Relaxed crystal structures

CaBi2Ta2O9 (C2/m), relaxed in r2SCAN+rVV10:
{"group": "C2/m", "cell": {"a": 5.496, "b": 5.497, "c": 12.583, "beta": 100.04}, "sites": [["Ca", "2a", 0, 0, 0], ["Bi", "4i", 0.2397, 0, 0.399], ["Ta", "4i", 0.4276, 0, 0.8336], ["O", "2b", 0, 0.5, 0], ["O", "4h", 0, 0.2509, 0.5], ["O", "4i", 0.385, 0, 0.6813], ["O", "8j", 0.1925, 0.2519, 0.8532]]}

Ca2(O2)Cl2 (P-3m1), relaxed in r2SCAN+rVV10:
{"group": "P-3m1", "cell": {"a": 3.799, "c": 9.578}, "sites": [["Ca", "2d", "1/3", "2/3", 0.1802], ["O", "2c", 0, 0, 0.0781], ["Cl", "2d", "1/3", "2/3", 0.6577]]}

Ca2(O2)Cl2 (C2/m), relaxed in r2SCAN+rVV10:
{"group": "C2/m", "cell": {"a": 6.169, "b": 4.381, "c": 8.547, "beta": 93.36}, "sites": [["Ca", "4i", 0.2032, 0, 0.8323], ["O", "4g", 0, 0.3297, 0], ["Cl", "4i", 0.196, 0, 0.3327]]}

Ca2(O2)F2 (C2/m), relaxed in r2SCAN+rVV10:
{"group": "C2/m", "cell": {"a": 5.953, "b": 4.185, "c": 6.136, "beta": 93.55}, "sites": [["Ca", "4i", 0.2, 0, 0.7586], ["O", "4g", 0, 0.3231, 0], ["F", "4i", 0.1903, 0, 0.3757]]}

Ca4(O2)F6 (Cmmm), relaxed in r2SCAN+rVV10:
{"group": "Cmmm", "cell": {"a": 8.174, "b": 7.555, "c": 5.153}, "sites": [["Ca", "4g", 0.2655, 0, 0], ["Ca", "4j", 0, 0.2461, 0.5], ["O", "4k", 0, 0, 0.1478], ["F", "4l", 0, 0.5, 0.2536], ["F", "8m", 0.25, 0.25, 0.2601]]}

Li4Ca(O2)3 (P-6c2), relaxed in r2SCAN+rVV10:
{"group": "P-6c2", "cell": {"a": 5.608, "c": 8.374}, "sites": [["Ca", "2a", 0, 0, 0], ["Li", "2c", "1/3", "2/3", 0], ["Li", "6k", 0.6542, 0.0297, 0.25], ["O", "12l", 0.3124, 0.9715, 0.1602]]}

Ca4(O2)F6 (C2/m), relaxed in r2SCAN+rVV10:
{"group": "C2/m", "cell": {"a": 6.511, "b": 3.87, "c": 12.829, "beta": 103.83}, "sites": [["Ca", "4i", 0.3207, 0, 0.122], ["Ca", "4i", 0.7756, 0, 0.3739], ["O", "4i", 0.938, 0, 0.0418], ["F", "4i", 0.6922, 0, 0.1842], ["F", "4i", 0.4114, 0, 0.311], ["F", "4i", 0.1398, 0, 0.4374]]}

Ca2(O2)F2 (P-1), relaxed in r2SCAN+rVV10:
{"group": "P-1", "cell": {"a": 3.671, "b": 6.801, "c": 6.225, "alpha": 86.78, "beta": 94.42, "gamma": 84.64}, "sites": [["Ca", "2i", 0.4628, 0.8544, 0.2418], ["Ca", "2i", 0.9317, 0.3499, 0.2447], ["O", "2i", 0.8976, 0.039, 0.0889], ["O", "2i", 0.5966, 0.5917, 0.0032], ["F", "2i", 0.4753, 0.1706, 0.3835], ["F", "2i", 1.0364, 0.6589, 0.3671]]}

Ca2(O2)F2 (C2/m), relaxed in r2SCAN+rVV10:
{"group": "C2/m", "cell": {"a": 5.629, "b": 4.911, "c": 5.706, "beta": 96.9}, "sites": [["Ca", "4i", 0.2312, 0, 0.2577], ["O", "4g", 0, 0.3466, 0], ["F", "4h", 0, 0.2464, 0.5]]}

Ca2(O2)F2 (P21/m), relaxed in r2SCAN+rVV10:
{"group": "P2_1/m", "cell": {"a": 5.879, "b": 4.177, "c": 6.179, "beta": 91.98}, "sites": [["Ca", "2e", 0.2427, 0.25, 0.4528], ["Ca", "2e", 0.7539, 0.25, 0.9821], ["O", "4f", 0.0461, 0.0712, 0.7525], ["F", "2e", 0.3899, 0.25, 0.104], ["F", "2e", 0.6011, 0.25, 0.6119]]}
